Relaxed point defects in SnGe2O6 (P42/mnm)

Each is one defect in a periodic cell, named by the atoms that it adds and removes. Nearby atoms may have rearranged, and its site needn't be the most stable one. Unless it was free, the lattice is the bulk crystal's, which may come from another functional.

One interstitial Ge atom (Ge21O60Sn10, charge +3, atomic moments summing to 0.9 μB), loosely relaxed in r2SCAN:
91
Lattice="0 4.5332 8.9301 9.0665 -4.5332 0 4.5332 9.0665 0" pbc="T T T"
O 7.81 -1.593 0.183
O 1.275 1.552 0.188
Ge 6.435 -2.314 1.477
Ge 9.074 -2.284 1.516
Ge 11.341 2.25 1.482
Ge 2.647 2.276 1.478
Ge 6.735 2.268 1.489
Ge 6.884 6.761 1.494
O 5.462 -0.839 1.569
O 10.039 -0.772 1.556
O 3.619 0.799 1.569
O 8.072 0.878 1.602
O 5.44 3.64 1.561
O 10.043 3.644 1.57
O 12.647 5.267 1.56
O 3.574 5.389 1.576
O 8.179 5.389 1.557
O 5.548 8.151 1.608
O 7.852 -1.518 2.767
O 1.234 1.487 2.77
O 5.821 1.377 2.89
O 10.397 1.421 2.89
O 7.721 3.115 2.87
O 3.264 3.154 2.925
O 5.894 5.912 2.875
O 10.356 5.872 2.927
O 3.223 7.615 2.89
O 7.793 7.646 2.897
Ge 4.54 -0.021 3.015
Ge 9.065 0.188 3.027
Ge 9.037 4.446 2.975
Ge 4.578 4.581 2.98
Ge 4.557 8.846 3.034
O 3.651 0.777 4.45
O 0.846 3.762 4.426
O 12.796 5.299 4.424
O 9.97 8.243 4.447
O 8.158 0.798 4.485
Sn 2.261 2.291 4.48
Sn 6.755 2.278 4.464
O 9.929 3.689 4.451
O 5.414 3.77 4.462
O 3.674 5.322 4.461
O 8.201 5.255 4.459
Sn 6.851 6.747 4.475
Sn 11.362 6.743 4.476
Sn 2.282 6.781 4.489
O 5.45 8.232 4.493
Ge 4.543 4.534 5.949
Ge 9.075 4.48 5.934
Ge 9.072 9.032 5.944
Ge 9.064 -0.002 5.951
O 5.866 1.336 6.03
O 3.27 3.122 6.033
O 7.778 3.079 6.048
O 5.813 5.937 6.039
O 10.401 5.864 6.033
O 3.201 7.712 6.038
O 7.756 7.665 6.036
O 12.301 7.663 6.021
Ge 4.558 9.065 5.962
O 5.878 10.439 6.026
O 10.362 1.4 6.057
O 1.033 3.624 7.277
O 8.052 5.399 7.272
O 10.03 8.146 7.333
O 8.14 9.902 7.35
O 3.603 9.957 7.339
O 8.169 0.825 7.414
Ge 6.833 2.179 7.395
O 5.549 3.632 7.354
O 9.967 3.653 7.41
O 3.53 5.41 7.359
Ge 6.754 6.815 7.416
Ge 11.338 6.777 7.409
Ge 2.245 6.851 7.407
O 5.488 8.205 7.36
Ge 6.878 11.287 7.422
O 3.161 3.049 8.923
Sn 4.543 4.517 8.865
Sn 8.981 4.73 8.869
O 5.926 5.986 8.921
O 10.481 6.018 8.923
O 7.659 7.526 8.925
O 12.202 7.539 8.921
O 3.176 7.59 8.875
Sn 9.057 8.972 8.905
Sn 4.564 9.126 8.916
O 10.439 10.511 8.873
O 5.964 10.572 8.929
Sn 4.634 13.361 8.876

One interstitial Sn atom (Ge20O60Sn11, charge +4), loosely relaxed in r2SCAN:
91
Lattice="0 4.5332 8.9301 9.0665 -4.5332 0 4.5332 9.0665 0" pbc="T T T"
O 7.833 -1.586 0.093
O 5.758 1.55 0.095
O 3.208 3.034 0.057
Sn 9.64 -2.365 1.496
Ge 6.69 -2.313 1.473
Ge 6.879 2.279 1.475
Ge 11.253 2.274 1.492
Ge 4.049 2.358 1.532
O 5.352 3.659 1.534
O 12.709 5.31 1.526
Ge 6.824 6.76 1.48
O 5.534 -0.893 1.592
O 10.064 -0.517 1.573
O 3.565 0.679 1.58
O 8.003 0.86 1.592
O 9.98 3.667 1.562
O 8.117 5.385 1.562
O 3.537 5.45 1.606
O 5.475 8.109 1.585
O 7.909 -1.531 2.789
O 5.652 1.515 2.789
O 10.31 1.5 2.925
O 3.29 3.183 2.929
O 7.689 3.154 2.879
O 5.874 5.9 2.878
O 10.4 5.886 2.875
O 3.15 7.638 2.888
O 7.75 7.604 2.897
Ge 4.528 -0.16 3.018
Ge 9.04 0.168 3.01
O 1.262 1.198 3.038
Ge 9.047 4.518 2.977
Ge 4.489 4.719 3.062
Ge 4.519 8.825 3.057
O 3.69 0.762 4.428
O 8.107 0.792 4.446
O 0.853 3.758 4.4
O 9.985 8.235 4.447
Sn 2.269 2.249 4.457
Sn 6.717 2.306 4.463
Sn 11.287 2.297 4.524
O 9.906 3.746 4.464
O 5.39 3.824 4.472
O 12.696 5.203 4.463
O 8.186 5.28 4.463
O 3.623 5.375 4.522
Sn 6.82 6.737 4.501
Sn 11.374 6.727 4.453
O 5.339 8.11 4.52
Ge 9.049 -0.019 5.913
Ge 9.061 9.051 5.935
O 5.85 1.363 6.021
O 3.246 3.114 6.016
O 7.777 3.086 6.036
Ge 4.519 4.537 5.982
Ge 9.055 4.5 5.958
O 10.328 5.916 6.022
O 7.713 7.696 6.043
O 12.258 7.671 5.996
Ge 4.52 9.027 5.955
O 5.872 10.385 5.999
O 10.35 1.365 6.056
O 5.795 5.94 6.076
O 3.176 7.658 6.112
O 0.966 3.548 7.234
O 5.57 3.618 7.333
O 7.998 5.416 7.308
O 9.995 8.196 7.332
O 8.127 9.927 7.338
O 3.52 9.986 7.27
O 8.118 0.779 7.359
Ge 6.869 2.178 7.404
O 9.99 3.655 7.423
O 3.579 5.358 7.4
Ge 11.261 6.817 7.384
Ge 6.703 6.861 7.423
O 5.429 8.234 7.397
Ge 6.827 11.27 7.386
Ge 2.254 6.753 7.465
O 1.357 5.849 8.833
Sn 4.575 13.316 8.821
O 3.121 3.007 8.912
Sn 4.58 4.366 8.878
Sn 8.968 4.706 8.864
O 10.409 6.066 8.906
O 12.151 7.518 8.914
O 7.636 7.567 8.908
Sn 9.054 9.058 8.904
Sn 4.421 9.269 8.859
O 5.934 10.548 8.916
O 10.478 10.542 8.899

One interstitial Sn atom (Ge20O60Sn11, charge +2), loosely relaxed in r2SCAN:
91
Lattice="0 4.5332 8.9301 9.0665 -4.5332 0 4.5332 9.0665 0" pbc="T T T"
O 5.967 6.037 0.006
O 7.787 -1.571 0.067
Ge 6.671 -2.314 1.461
Ge 11.263 2.222 1.472
Ge 6.718 2.311 1.488
Ge 3.004 2.395 1.518
O 12.698 5.319 1.524
Ge 6.871 6.806 1.49
Sn 9.646 -2.391 1.559
O 5.526 -0.906 1.575
O 9.922 -0.453 1.555
O 3.75 0.777 1.581
O 7.969 0.948 1.588
O 5.358 3.625 1.558
O 10.005 3.65 1.56
O 3.527 5.369 1.591
O 8.163 5.426 1.56
O 5.491 8.144 1.587
O 7.879 -1.522 2.792
O 5.823 1.407 2.915
O 10.317 1.494 2.922
O 7.685 3.184 2.875
O 5.901 5.927 2.864
O 10.408 5.867 2.871
O 3.171 7.604 2.852
O 7.769 7.675 2.903
Ge 4.603 -0.056 3.018
Ge 8.984 0.213 2.992
Ge 9.046 4.496 2.967
Ge 4.589 4.635 3.028
O 3.413 3.18 3.098
Ge 4.511 8.798 3.087
O 1.15 1.148 3.213
O 0.838 3.753 4.381
Sn 11.37 6.724 4.443
O 3.697 0.769 4.455
O 8.126 0.794 4.475
Sn 2.257 2.244 4.51
Sn 6.756 2.31 4.474
Sn 11.326 2.27 4.491
O 9.913 3.717 4.453
O 5.479 3.854 4.505
O 12.633 5.151 4.495
O 8.224 5.3 4.459
O 3.696 5.382 4.487
Sn 6.847 6.756 4.49
O 9.981 8.22 4.459
O 5.302 8.058 4.555
Ge 9.057 -0.037 5.908
Ge 9.081 4.493 5.948
Ge 9.08 9.053 5.94
O 5.856 1.367 6.028
O 10.348 1.355 6.003
O 3.255 3.124 6.033
O 7.788 3.09 6.049
Ge 4.548 4.551 5.97
O 10.368 5.894 6.02
O 12.278 7.638 5.994
O 7.738 7.706 6.038
Ge 4.507 9.024 5.977
O 5.873 10.383 6.041
O 5.843 5.936 6.068
O 3.155 7.661 6.083
O 0.962 3.541 7.236
O 8.092 0.758 7.334
O 5.557 3.613 7.341
O 8.051 5.444 7.26
O 10.015 8.177 7.33
O 3.568 9.965 7.333
Ge 6.856 2.184 7.411
O 9.966 3.667 7.411
O 3.578 5.366 7.356
Ge 2.209 6.764 7.407
Ge 11.29 6.78 7.389
Ge 6.745 6.85 7.424
O 5.475 8.224 7.365
O 8.148 9.938 7.35
Ge 6.854 11.29 7.414
O 1.27 5.854 8.712
O 3.262 7.575 8.779
Sn 4.558 13.333 8.822
O 3.141 3.069 8.918
Sn 4.603 4.467 8.874
Sn 8.896 4.726 8.868
O 5.921 6.006 8.914
O 10.4 6.051 8.888
O 12.159 7.503 8.919
O 7.616 7.609 8.924
Sn 9.058 9.029 8.911
Sn 4.54 9.173 8.901
O 10.484 10.507 8.895

O in place of one Ge atom (Ge19O61Sn10, charge -2), loosely relaxed in r2SCAN:
90
Lattice="0 4.5332 8.9301 9.0665 -4.5332 0 4.5332 9.0665 0" pbc="T T T"
O 7.639 -1.482 0.032
Sn 9.041 -0.007 0.005
O 7.642 3.073 0
Sn 4.659 8.973 0.068
Ge 11.284 2.232 1.435
Ge 6.696 -2.222 1.497
Ge 2.295 2.292 1.509
Ge 6.792 2.266 1.491
O 12.47 5.31 1.502
Ge 6.813 6.792 1.459
O 5.568 8.044 1.495
O 5.452 -0.862 1.563
O 10.01 -0.828 1.567
O 3.662 0.921 1.556
O 8.143 0.916 1.587
O 5.459 3.616 1.56
O 9.988 3.646 1.584
O 3.613 5.446 1.561
O 8.156 5.428 1.563
O 1.389 1.439 2.782
O 12.62 4.661 2.776
O 3.221 7.641 2.772
O 7.719 -1.381 2.854
O 5.886 1.363 2.893
O 10.416 1.382 2.899
O 3.232 3.22 2.912
O 7.724 3.175 2.89
O 5.928 5.83 2.874
O 10.345 5.957 2.904
O 7.778 7.665 2.888
Ge 4.511 -0.002 2.977
Ge 9.068 -0.014 2.983
Ge 4.548 4.543 2.97
Ge 9.035 4.564 2.985
Sn 2.181 2.191 4.411
Sn 6.723 6.859 4.449
O 3.721 0.817 4.468
O 8.233 0.83 4.464
Sn 6.799 2.269 4.467
O 0.826 3.73 4.479
O 5.387 3.72 4.466
O 9.922 3.752 4.453
O 3.735 5.406 4.457
O 8.194 5.357 4.477
Sn 2.288 6.83 4.47
Sn 11.371 6.793 4.483
O 9.939 8.254 4.457
O 5.332 8.2 4.575
O 12.871 5.592 4.7
Ge 4.537 4.521 5.942
Ge 9.088 9.037 5.946
Ge 4.565 9.067 5.92
Ge 9.065 0.01 5.985
O 5.924 1.337 6.047
O 10.404 1.376 6.031
O 3.199 3.168 5.978
O 7.746 3.151 6.047
Ge 9.056 4.564 5.955
O 7.756 7.674 6.048
O 5.906 5.846 6.057
O 10.384 5.921 6.059
O 3.136 7.735 6.063
O 12.202 7.804 6.077
O 5.966 10.395 6.079
O 0.956 3.611 7.331
O 5.471 3.616 7.345
O 3.602 5.44 7.335
O 8.207 9.964 7.326
O 8.197 0.902 7.432
Ge 6.827 2.234 7.448
O 9.964 3.639 7.358
O 8.128 5.422 7.367
Ge 2.247 6.816 7.444
Ge 6.792 6.798 7.424
Ge 11.359 6.808 7.432
O 5.44 8.123 7.375
O 9.992 8.154 7.367
O 3.627 9.993 7.387
Ge 6.862 11.323 7.4
O 3.189 3.04 8.876
Sn 4.531 4.546 8.902
O 1.423 6.01 8.927
O 5.987 5.961 8.927
O 10.462 5.984 8.903
O 3.106 7.633 8.929
O 12.157 7.623 8.926
Sn 4.556 9.08 8.919
Sn 9.062 9.057 8.922
O 6.063 10.434 8.876
O 10.447 10.546 8.922

O in place of one Ge atom (Ge19O61Sn10, charge -4), loosely relaxed in r2SCAN:
90
Lattice="0 4.5332 8.9301 9.0665 -4.5332 0 4.5332 9.0665 0" pbc="T T T"
Sn 4.554 4.535 0.01
Sn 4.522 9.078 0.192
Ge 6.813 6.804 1.432
O 5.569 8.026 1.43
Ge 6.802 -2.257 1.453
O 5.503 -0.868 1.528
O 9.979 -0.818 1.534
O 3.669 0.911 1.538
Ge 2.293 2.327 1.471
Ge 6.799 2.275 1.474
Ge 11.304 2.281 1.504
O 9.903 3.631 1.541
O 12.563 5.569 1.478
O 8.132 0.952 1.571
O 5.456 3.603 1.568
O 3.616 5.422 1.555
O 8.119 5.408 1.55
O 1.359 1.5 2.708
O 12.162 3.154 2.787
O 7.894 7.591 2.804
O 7.68 -1.279 2.877
Ge 4.552 -0.03 2.937
O 10.373 1.341 2.923
O 5.894 1.357 2.876
O 3.218 3.215 2.902
O 7.706 3.193 2.885
O 5.912 5.84 2.876
O 10.365 5.942 2.883
Ge 9.073 -0.002 2.993
Ge 4.527 4.545 2.974
Ge 9.075 4.563 2.959
O 5.918 8.589 4.007
O 3.749 0.836 4.422
Sn 2.138 2.123 4.382
Sn 6.807 2.267 4.448
Sn 6.796 6.832 4.41
Sn 11.396 6.778 4.448
Sn 2.362 6.905 4.421
O 8.225 0.829 4.487
O 0.79 3.678 4.492
O 5.37 3.698 4.452
O 9.878 3.726 4.462
O 3.703 5.363 4.47
O 8.223 5.368 4.458
O 9.925 8.23 4.456
O 12.784 5.439 4.599
O 4.898 7.836 4.817
Ge 4.509 4.506 5.921
Ge 9.059 4.56 5.948
Ge 9.069 9.059 5.915
Ge 9.076 0.013 6.003
O 5.906 1.343 6.019
O 10.416 1.365 5.992
O 3.136 3.149 5.953
O 7.703 3.193 6.021
O 5.946 5.813 6.025
O 7.71 7.708 6.026
Ge 4.402 9.134 5.997
O 10.398 5.916 6.058
O 3.011 7.778 6.141
O 12.206 7.773 6.075
O 5.868 10.391 6.067
O 5.42 3.607 7.296
O 3.612 5.44 7.318
O 8.151 5.484 7.339
O 9.95 8.168 7.342
O 8.157 9.972 7.28
O 8.179 0.941 7.397
Ge 6.812 2.257 7.421
O 0.91 3.641 7.39
O 9.901 3.622 7.368
Ge 2.192 6.776 7.432
Ge 6.761 6.81 7.398
O 5.394 8.13 7.375
O 3.594 10.029 7.435
Ge 6.79 11.356 7.386
Ge 11.316 6.847 7.452
O 3.198 3.017 8.842
O 7.544 3.197 8.866
Sn 4.539 4.522 8.889
Sn 9.024 4.572 8.926
O 1.444 5.988 8.91
O 5.971 5.969 8.902
O 10.464 6.005 8.928
O 3.095 7.641 8.908
O 7.604 7.635 8.895
O 12.115 7.655 8.927
Sn 9.028 9.098 8.895
O 6.064 10.409 8.857
O 10.415 10.572 8.868

O in place of one Ge atom (Ge19O61Sn10, charge -1, atomic moments summing to 0.9 μB), loosely relaxed in r2SCAN:
90
Lattice="0 4.5332 8.9301 9.0665 -4.5332 0 4.5332 9.0665 0" pbc="T T T"
O 7.652 -1.499 0.042
Sn 9.039 -0.006 0.005
O 5.987 1.422 0.003
O 1.407 1.488 0.006
O 3.096 3.111 0.008
O 7.636 3.076 0.001
Sn 4.549 4.554 0.001
O 10.488 5.978 0.012
Sn 4.664 8.97 0.027
Ge 11.285 2.246 1.422
Ge 6.692 -2.208 1.504
Ge 2.283 2.296 1.516
Ge 6.785 2.271 1.493
Ge 6.822 6.786 1.455
O 5.568 8.04 1.455
O 5.436 -0.872 1.571
O 10.011 -0.816 1.575
O 3.649 0.928 1.553
O 8.149 0.921 1.591
O 5.452 3.625 1.567
O 9.972 3.626 1.572
O 12.506 5.248 1.555
O 8.171 5.436 1.567
O 3.624 5.492 1.568
O 12.902 4.564 2.731
O 1.383 1.444 2.802
O 12.217 3.238 2.819
O 7.721 -1.392 2.858
O 5.88 1.362 2.891
O 10.451 1.412 2.896
O 3.226 3.234 2.905
O 7.712 3.176 2.892
O 5.924 5.847 2.872
O 10.399 5.899 2.899
O 7.761 7.678 2.888
Ge 4.492 0.014 2.972
Ge 9.069 -0.002 2.977
Ge 9.03 4.545 2.983
Ge 4.546 4.555 2.974
Sn 2.202 2.214 4.411
Sn 6.721 6.862 4.449
O 9.915 8.262 4.449
O 3.716 0.827 4.469
O 8.234 0.833 4.456
Sn 6.787 2.271 4.468
O 0.833 3.741 4.468
O 5.38 3.728 4.469
O 9.906 3.737 4.46
O 3.733 5.419 4.461
O 8.204 5.367 4.471
Sn 2.273 6.82 4.501
Sn 11.319 6.817 4.468
O 5.296 8.197 4.566
O 12.839 5.561 4.689
Ge 4.536 4.526 5.947
Ge 9.076 9.045 5.946
Ge 9.067 0.011 5.966
O 5.92 1.333 6.048
O 10.399 1.374 6.048
O 7.737 3.15 6.05
O 3.198 3.169 5.984
Ge 9.045 4.557 5.954
O 10.392 5.911 6.047
O 7.738 7.686 6.045
O 12.226 7.758 6.048
Ge 4.582 9.035 5.956
O 5.903 5.855 6.057
O 3.132 7.741 6.075
O 5.948 10.394 6.061
O 0.953 3.6 7.309
O 3.598 5.445 7.34
O 8.205 9.968 7.328
O 8.185 0.882 7.414
Ge 6.823 2.233 7.449
O 5.47 3.613 7.354
O 9.959 3.641 7.357
O 8.131 5.426 7.365
Ge 6.794 6.793 7.431
Ge 11.348 6.799 7.426
O 5.438 8.117 7.393
O 9.992 8.151 7.353
O 3.632 9.992 7.369
Ge 6.859 11.318 7.4
Ge 2.242 6.822 7.459
O 3.189 3.038 8.874
Sn 4.524 4.549 8.905
O 10.471 5.976 8.897
O 12.155 7.626 8.914
Sn 9.061 9.053 8.919
O 6.063 10.428 8.874

O in place of one Ge atom (Ge19O61Sn10, charge -3, atomic moments summing to 0.9 μB), loosely relaxed in r2SCAN:
90
Lattice="0 4.5332 8.9301 9.0665 -4.5332 0 4.5332 9.0665 0" pbc="T T T"
O 10.454 1.477 0.005
O 12.125 3.106 0.004
Sn 4.554 4.526 0.017
Sn 4.526 9.07 0.2
Ge 6.802 -2.273 1.447
Ge 6.81 6.808 1.424
O 5.492 -0.883 1.538
O 9.972 -0.847 1.536
O 3.644 0.888 1.548
Ge 2.284 2.299 1.472
Ge 6.799 2.268 1.468
Ge 11.312 2.277 1.51
O 9.917 3.63 1.533
O 12.556 5.548 1.476
O 5.599 8.073 1.475
O 8.114 0.93 1.559
O 5.467 3.612 1.575
O 3.611 5.411 1.558
O 8.109 5.406 1.554
O 1.332 1.514 2.753
O 12.162 3.114 2.825
O 7.878 7.581 2.838
O 7.674 -1.3 2.883
Ge 4.555 -0.027 2.943
O 10.343 1.32 2.903
O 5.887 1.358 2.874
O 3.219 3.206 2.896
O 7.715 3.178 2.877
Ge 9.089 4.54 2.949
O 5.896 5.861 2.875
O 10.357 5.935 2.885
Ge 9.048 -0.018 2.988
Ge 4.521 4.543 2.972
O 6.044 8.809 4.051
O 3.739 0.846 4.422
Sn 2.164 2.193 4.401
Sn 6.807 2.266 4.448
Sn 11.354 2.307 4.415
Sn 6.843 6.753 4.397
O 8.215 0.821 4.49
O 0.788 3.697 4.498
O 5.376 3.711 4.453
O 9.884 3.714 4.464
O 8.232 5.32 4.457
O 3.708 5.368 4.469
Sn 11.388 6.761 4.452
O 9.924 8.234 4.457
O 12.751 5.401 4.596
O 5.105 7.997 4.686
Ge 4.507 4.51 5.927
Ge 9.068 9.071 5.913
Ge 9.055 0.008 6.013
O 5.893 1.354 6.019
O 10.407 1.364 6.008
O 3.143 3.159 5.969
O 7.715 3.181 6.025
Ge 9.072 4.54 5.954
O 5.897 5.871 6.007
O 7.687 7.713 5.984
Ge 4.369 9.164 6.015
O 10.383 5.917 6.056
O 3.102 7.717 6.083
O 12.208 7.75 6.076
O 5.842 10.432 6.066
O 5.438 3.628 7.293
O 3.607 5.429 7.325
O 8.134 5.473 7.327
O 5.394 8.158 7.339
O 9.941 8.166 7.335
O 8.133 9.961 7.276
O 8.164 0.924 7.404
Ge 6.813 2.254 7.423
O 9.948 3.631 7.359
O 0.905 3.651 7.405
Ge 2.224 6.776 7.428
Ge 6.759 6.816 7.393
Ge 6.775 11.357 7.396
Ge 11.302 6.844 7.456
O 3.561 10.004 7.452
O 3.199 3.01 8.843
O 7.551 3.187 8.866
Sn 4.539 4.517 8.893
Sn 9.03 4.56 8.92
O 1.442 5.991 8.909
O 5.949 5.987 8.894
O 3.111 7.619 8.912
O 7.6 7.636 8.884
Sn 9.026 9.099 8.891
O 6.036 10.43 8.867
O 10.401 10.578 8.864

O in place of one Ge atom (Ge19O61Sn10, charge +1, atomic moments summing to 0.8 μB), loosely relaxed in r2SCAN:
90
Lattice="0 4.5332 8.9301 9.0665 -4.5332 0 4.5332 9.0665 0" pbc="T T T"
O 7.656 -1.522 0.044
O 5.972 1.44 0.017
O 1.414 1.486 0.005
O 7.65 3.063 0.012
Sn 4.558 4.565 0.007
O 10.482 5.977 0.016
Ge 11.269 2.213 1.407
O 5.673 8.185 1.431
Ge 6.663 -2.187 1.497
Ge 2.329 2.327 1.464
Ge 6.79 2.272 1.497
Ge 6.867 6.752 1.491
O 5.416 -0.855 1.57
O 9.997 -0.89 1.599
O 3.589 0.922 1.589
O 8.153 0.896 1.586
O 5.459 3.645 1.583
O 9.978 3.605 1.57
O 12.527 5.197 1.559
O 8.171 5.413 1.57
O 3.62 5.48 1.575
O 3.892 8.974 2.648
O 1.315 1.483 2.809
O 12.198 3.237 2.794
O 7.72 -1.411 2.854
O 5.87 1.367 2.89
O 10.451 1.393 2.891
O 3.215 3.216 2.897
O 7.718 3.161 2.894
O 5.88 5.926 2.873
O 10.401 5.888 2.881
O 7.766 7.682 2.894
Ge 4.5 0.023 2.986
Ge 9.051 0.004 2.978
Ge 9.042 4.516 2.984
Ge 4.55 4.564 2.98
O 0.832 3.718 4.444
O 3.679 0.828 4.464
O 8.223 0.815 4.455
Sn 2.275 2.287 4.475
Sn 6.784 2.271 4.471
O 5.375 3.737 4.47
O 9.91 3.725 4.459
O 3.72 5.405 4.457
O 8.206 5.358 4.463
Sn 2.268 6.814 4.502
Sn 11.287 6.824 4.451
Sn 6.762 6.863 4.469
O 9.9 8.28 4.458
O 5.371 8.262 4.551
O 12.783 5.488 4.687
Ge 9.066 -0.001 5.946
O 5.881 1.357 6.044
O 10.393 1.36 6.039
O 3.214 3.194 6.034
O 7.723 3.155 6.048
Ge 9.044 4.544 5.952
Ge 4.553 4.554 5.959
O 10.395 5.901 6.036
O 12.259 7.702 6.018
Ge 4.617 9.02 5.981
Ge 9.065 9.061 5.963
O 5.893 5.892 6.058
O 3.176 7.707 6.061
O 7.754 7.692 6.062
O 5.932 10.435 6.057
O 0.943 3.617 7.321
O 9.967 3.629 7.347
O 3.599 5.453 7.347
O 10.019 8.156 7.346
O 8.14 0.879 7.369
Ge 6.793 2.251 7.442
O 5.466 3.634 7.372
O 8.13 5.417 7.365
Ge 2.25 6.817 7.437
Ge 6.81 6.794 7.447
Ge 11.355 6.773 7.412
O 5.477 8.146 7.404
O 3.646 9.966 7.356
O 8.183 9.974 7.359
Ge 6.835 11.326 7.429
O 3.138 3.082 8.918
Sn 0.063 4.489 8.898
Sn 9.037 4.502 8.928
Sn 4.511 4.575 8.914
O 10.477 5.939 8.887
O 12.176 7.59 8.91
O 3.114 7.65 8.918
Sn 9.079 9.03 8.917
O 6.033 10.482 8.917

O in place of one Sn atom (Ge20O61Sn9, charge -2), loosely relaxed in r2SCAN:
90
Lattice="0 4.5332 8.9301 9.0665 -4.5332 0 4.5332 9.0665 0" pbc="T T T"
Sn 4.504 -0.002 0.006
Sn 9.088 -0.009 0.01
Sn 9.031 4.566 0.001
O 10.445 6.024 0.011
Ge 2.232 2.228 1.436
Ge 6.84 -2.285 1.51
Ge 6.797 2.269 1.488
Ge 11.342 2.314 1.501
Ge 6.72 6.875 1.473
O 5.476 -0.905 1.567
O 9.983 -0.876 1.596
O 3.651 0.906 1.592
O 8.168 0.94 1.561
O 5.461 3.624 1.562
O 9.979 3.648 1.561
O 8.121 5.438 1.589
O 3.627 5.485 1.556
O 5.454 8.123 1.587
O 12.663 5.571 1.738
Ge 4.568 9.068 2.82
O 7.676 -1.249 2.916
O 5.911 1.35 2.898
O 1.399 1.357 2.874
O 10.415 1.383 2.894
O 3.202 3.185 2.86
O 7.728 3.165 2.898
O 5.897 5.844 2.898
O 10.351 5.929 2.918
O 3.154 7.723 2.88
O 7.761 7.684 2.901
Ge 4.558 -0.03 2.972
Ge 9.07 0.023 2.995
Ge 4.54 4.526 2.959
Ge 9.047 4.56 2.976
Sn 2.3 2.252 4.436
O 0.87 3.698 4.434
Sn 6.781 6.808 4.448
Sn 11.375 6.785 4.444
O 5.343 8.222 4.435
O 3.74 0.817 4.454
O 8.288 0.822 4.528
Sn 6.831 2.241 4.48
O 5.392 3.702 4.463
O 9.882 3.714 4.47
O 8.196 5.33 4.493
O 12.784 5.346 4.454
O 3.702 5.356 4.453
Sn 2.27 6.815 4.479
O 9.923 8.236 4.482
Ge 4.53 4.529 5.937
Ge 4.543 9.06 5.911
Ge 9.206 -0.112 6.011
O 3.251 3.142 5.999
Ge 9.064 4.535 5.965
O 5.889 5.88 6.035
O 10.404 5.905 6.021
O 7.719 7.695 6.032
O 12.254 7.714 6.022
Ge 9.064 9.057 5.954
O 5.931 10.366 5.994
O 5.887 1.36 6.056
O 10.395 1.374 6.059
O 7.744 3.111 6.094
O 3.177 7.697 6.057
O 0.988 3.562 7.293
O 9.996 3.665 7.347
O 3.632 5.43 7.336
O 5.453 8.151 7.336
O 3.628 9.987 7.321
O 8.148 9.975 7.331
O 8.06 0.752 7.414
O 5.449 3.654 7.354
O 8.152 5.444 7.366
Ge 6.787 6.801 7.433
Ge 11.333 6.802 7.385
O 9.973 8.165 7.356
Ge 6.767 11.364 7.424
Ge 6.722 2.309 7.475
Ge 2.249 6.765 7.492
O 12.726 9.211 8.652
O 12.162 7.689 8.814
O 3.139 3.049 8.921
O 7.626 3.098 8.919
O 1.438 6.012 8.921
O 5.968 5.968 8.926
O 10.55 6.005 8.927
O 7.626 7.625 8.921
O 3.145 7.662 8.929
Sn 4.545 9.094 8.908
O 6.009 10.471 8.914

O in place of one Sn atom (Ge20O61Sn9, charge -4), loosely relaxed in r2SCAN:
90
Lattice="0 4.5332 8.9301 9.0665 -4.5332 0 4.5332 9.0665 0" pbc="T T T"
O 7.553 -1.357 0.013
Sn 9.073 -0.04 0.003
O 10.431 6.047 0.01
O 8.433 -3.768 0.414
Ge 2.253 2.213 1.42
Ge 11.386 2.291 1.438
Ge 6.758 -2.227 1.496
Ge 6.811 2.255 1.491
Ge 6.756 6.843 1.477
O 5.458 -0.875 1.58
O 9.975 -0.93 1.587
O 3.662 0.901 1.585
O 8.153 0.91 1.578
O 5.473 3.6 1.558
O 9.98 3.642 1.578
O 3.646 5.414 1.588
O 8.13 5.437 1.581
O 5.498 8.099 1.599
O 12.469 5.389 1.757
O 7.704 -1.327 2.903
O 1.346 1.347 2.857
O 5.897 1.357 2.902
O 10.435 1.356 2.859
O 3.191 3.144 2.858
O 7.728 3.172 2.892
O 5.92 5.825 2.905
O 10.337 5.959 2.925
O 3.204 7.655 2.895
O 7.777 7.678 2.905
Ge 4.608 8.973 2.868
Ge 4.545 -0.005 2.984
Ge 9.084 0.005 2.993
Ge 4.548 4.497 2.96
Ge 9.067 4.542 2.966
O 3.68 0.801 4.446
Sn 2.246 2.261 4.435
O 5.391 3.675 4.438
O 12.782 5.315 4.431
O 8.28 0.826 4.457
Sn 6.85 2.232 4.485
O 0.84 3.708 4.47
O 9.915 3.711 4.456
O 3.724 5.325 4.454
O 8.253 5.359 4.468
Sn 2.278 6.774 4.453
Sn 6.815 6.786 4.451
Sn 11.371 6.778 4.478
O 5.378 8.205 4.452
O 9.929 8.258 4.479
Ge 4.57 4.483 5.938
Ge 4.536 9.048 5.923
O 10.468 1.343 6.024
O 5.808 1.408 6.018
O 3.235 3.133 5.994
O 7.68 3.267 6.015
Ge 9.082 4.54 5.959
O 5.912 5.869 6.024
O 3.192 7.689 6.032
O 7.735 7.694 6.028
O 12.258 7.687 6.036
Ge 9.063 9.084 5.958
O 5.907 10.367 5.996
Ge 9.104 -0.022 6.109
O 10.424 5.897 6.055
O 8.099 0.983 7.156
O 0.958 3.583 7.333
O 5.477 3.615 7.349
O 9.974 3.607 7.334
O 3.678 5.43 7.309
O 5.47 8.135 7.337
O 3.637 9.952 7.315
O 8.118 9.965 7.341
O 8.163 5.455 7.361
Ge 6.81 6.79 7.432
O 9.976 8.177 7.352
Ge 6.744 11.387 7.423
Ge 6.863 2.212 7.452
Ge 2.267 6.755 7.458
Ge 11.385 6.838 7.482
O 3.155 3.037 8.92
Sn 4.515 4.519 8.909
O 1.569 5.938 8.894
O 10.471 5.927 8.928
O 5.977 5.962 8.926
O 7.644 7.618 8.928
O 12.173 7.574 8.926
O 3.155 7.672 8.915
Sn 4.554 9.098 8.91
Sn 9.064 9.096 8.926
O 6.026 10.456 8.919
